Relaxed point defects in Bi2SiO5 (Cmc21)

Each is one defect in a periodic cell, named by the atoms that it adds and removes. Nearby atoms may have rearranged, and its site needn't be the most stable one. Unless it was free, the lattice is the bulk crystal's, which may come from another functional.

O in place of one Bi atom (Bi15O41Si8, charge +2, atomic moments summing to 0.9 μB), relaxed in r2SCAN:
64
Lattice="7.6152 2.7461 5.3406 7.6152 2.7461 -5.3406 0 10.9844 0" pbc="T T T"
O 7.479 11.149 -4.256
O 7.83 5.576 -4.18
O 6.337 3.612 -3.283
O 6.222 9.135 -3.118
O 8.984 9.281 -3.092
Si 7.699 4.447 -2.968
Si 7.553 10.029 -3.005
O 9.04 3.621 -2.722
Bi 5.049 6.966 -2.749
Bi 10.145 7.044 -2.698
Bi 5.209 12.752 -2.635
Bi 10.023 12.598 -2.518
O 7.408 5.281 -1.565
O 7.488 10.879 -1.58
O 3.942 3.048 -1.517
O 3.862 8.382 -1.506
O 11.486 13.777 -1.479
O 11.353 5.582 -1.409
O 3.772 5.68 -1.388
O 11.383 8.277 -1.431
O 11.405 10.987 -1.412
O 3.725 11.188 -1.33
O 1.389 9.652 -0.66
O 8.969 7.171 -0.575
O 13.863 15.595 -0.584
O 9.09 12.592 -0.461
O 6.334 12.968 -0.462
O 1.372 4.655 -0.432
O 6.211 7.189 -0.36
Si 7.598 6.347 -0.329
O 13.855 9.866 -0.334
Si 7.592 11.975 -0.323
O 3.188 11.666 -0.128
Bi 10.197 3.984 0.03
Bi 5.014 4.105 0.041
Bi 12.688 6.789 -0.012
Bi 2.486 6.868 0.026
Bi 5.372 9.197 -0.034
Bi 10.126 9.484 -0.012
Bi 12.705 12.137 0.039
O 3.759 11.053 0.887
O 7.695 5.529 1.106
O 7.515 11.177 1.132
O 11.461 5.411 1.197
O 3.908 8.235 1.196
O 11.402 8.194 1.241
O 11.349 10.903 1.23
O 3.752 2.919 1.332
O 3.73 5.564 1.268
O 11.436 13.61 1.316
O 6.396 8.966 2.026
O 8.936 3.495 2.169
O 9.095 9.416 2.323
Si 7.597 9.995 2.324
O 6.195 3.776 2.414
Si 7.658 4.465 2.409
Bi 5.08 6.989 2.699
Bi 10.116 12.497 2.712
Bi 5.102 12.726 2.688
Bi 10.082 7.097 2.811
O 7.815 5.364 3.776
O 7.251 10.679 3.778
Si 7.501 11.85 4.922
Si 7.707 6.416 5.068

Si in place of one O atom (Bi16O39Si9, charge +6), loosely relaxed in r2SCAN:
64
Lattice="7.6152 2.7461 5.3406 7.6152 2.7461 -5.3406 0 10.9844 0" pbc="T T T"
O 7.731 5.772 -4.254
O 7.38 11.263 -4.231
O 6.3 3.755 -3.338
O 6.462 9.01 -3.262
O 9.081 3.887 -3.11
Si 7.611 4.643 -3.064
Si 7.56 10.155 -3.001
O 9.122 9.696 -2.941
Bi 5.182 6.823 -2.781
Si 10.618 4.318 -2.672
Bi 9.733 7.43 -2.57
Bi 10.107 12.12 -2.604
Bi 5.04 12.474 -2.644
O 11.259 13.963 -1.979
O 7.57 5.375 -1.591
O 10.687 5.492 -1.558
O 7.246 10.949 -1.576
O 3.838 5.502 -1.463
O 3.644 2.764 -1.409
O 4.025 8.17 -1.449
O 11.302 8.309 -1.432
O 3.845 10.981 -1.36
O 11.494 11.034 -1.417
O 14.049 15.749 -0.733
Bi 2.212 1.107 -0.572
O 1.305 4.761 -0.557
O 8.748 7.528 -0.473
O 9.195 12.406 -0.492
O 1.518 9.861 -0.413
O 13.767 10.003 -0.415
Si 7.608 6.409 -0.289
Si 7.691 11.861 -0.263
O 6.099 7.004 -0.2
Bi 4.871 4.076 -0.085
Bi 2.572 6.78 -0.092
Bi 12.671 6.631 0.003
Bi 5.454 9.076 0.047
Bi 12.968 12.09 0.04
O 6.53 12.944 0.037
Bi 10.219 9.56 0.059
Bi 10.094 3.805 0.275
O 7.9 5.495 1.054
O 7.674 10.941 1.131
O 11.414 5.32 1.173
O 3.668 5.359 1.195
O 11.479 8.161 1.235
O 11.609 10.886 1.248
O 3.86 2.014 1.343
O 3.915 8.216 1.262
O 11.593 13.621 1.301
O 6.499 8.879 2.208
Bi 5.957 12.658 2.233
O 6.223 3.815 2.257
Si 7.65 4.572 2.396
O 9.254 9.313 2.437
Si 7.739 9.88 2.434
O 9.004 3.658 2.519
Bi 10.021 7.133 2.65
Bi 5.098 6.896 2.719
Bi 10.387 12.235 2.697
O 7.638 5.461 3.772
O 7.541 10.789 3.804
Si 7.623 6.588 5.004
Si 7.632 11.987 4.981

Si in place of one Bi atom (Bi15O40Si9, charge +1), loosely relaxed in r2SCAN:
64
Lattice="7.6152 2.7461 5.3406 7.6152 2.7461 -5.3406 0 10.9844 0" pbc="T T T"
O 7.476 5.713 -4.341
O 7.357 11.043 -4.16
O 9.244 3.903 -3.792
O 6.599 3.429 -3.328
Si 7.782 4.508 -3.281
O 6.217 9.078 -3.014
O 8.985 9.256 -3.024
Si 7.546 9.974 -2.901
Bi 5.026 7.035 -2.668
Bi 5.204 12.709 -2.667
Bi 10.05 7.085 -2.642
Bi 10.233 12.388 -2.598
O 7.815 5.235 -1.768
O 4.087 3.185 -1.669
O 11.404 5.594 -1.543
O 7.518 10.832 -1.49
O 3.716 5.713 -1.43
O 11.373 8.313 -1.43
O 3.859 8.449 -1.394
O 11.449 11.037 -1.434
O 11.446 13.779 -1.386
O 3.079 11.711 -1.016
O 1.358 4.634 -0.474
Si 7.668 6.33 -0.465
O 6.285 7.174 -0.544
O 9.015 7.207 -0.498
O 13.835 10.107 -0.54
O 9.064 12.689 -0.454
O 13.842 15.495 -0.496
O 6.314 12.906 -0.411
Si 7.621 11.982 -0.28
O 1.362 9.751 -0.223
Bi 12.64 6.763 -0.087
Bi 5.081 4.011 0.04
Bi 2.487 6.754 0.02
Bi 10.155 3.866 0.133
Bi 5.28 9.277 0.079
Bi 10.11 9.482 0.07
Bi 12.648 12.205 0.171
Si 3.011 12.054 0.569
O 7.581 5.469 0.939
O 3.768 2.473 0.998
O 11.5 5.387 1.144
O 3.73 5.39 1.222
O 11.389 8.126 1.205
O 11.36 10.872 1.235
O 7.572 11.159 1.166
O 3.885 8.135 1.262
O 3.896 10.859 1.282
O 11.413 13.681 1.466
O 8.835 3.586 2.147
O 6.323 9.05 2.14
O 9.044 9.246 2.235
O 6.113 3.765 2.341
Si 7.542 4.518 2.306
Si 7.625 9.987 2.355
Bi 10.127 7.086 2.717
Bi 5.128 6.955 2.751
Bi 5.194 12.54 2.827
Bi 9.981 12.772 3.09
O 7.645 5.482 3.638
O 7.486 10.732 3.82
Si 7.605 6.541 4.925
Si 7.534 11.828 5.087
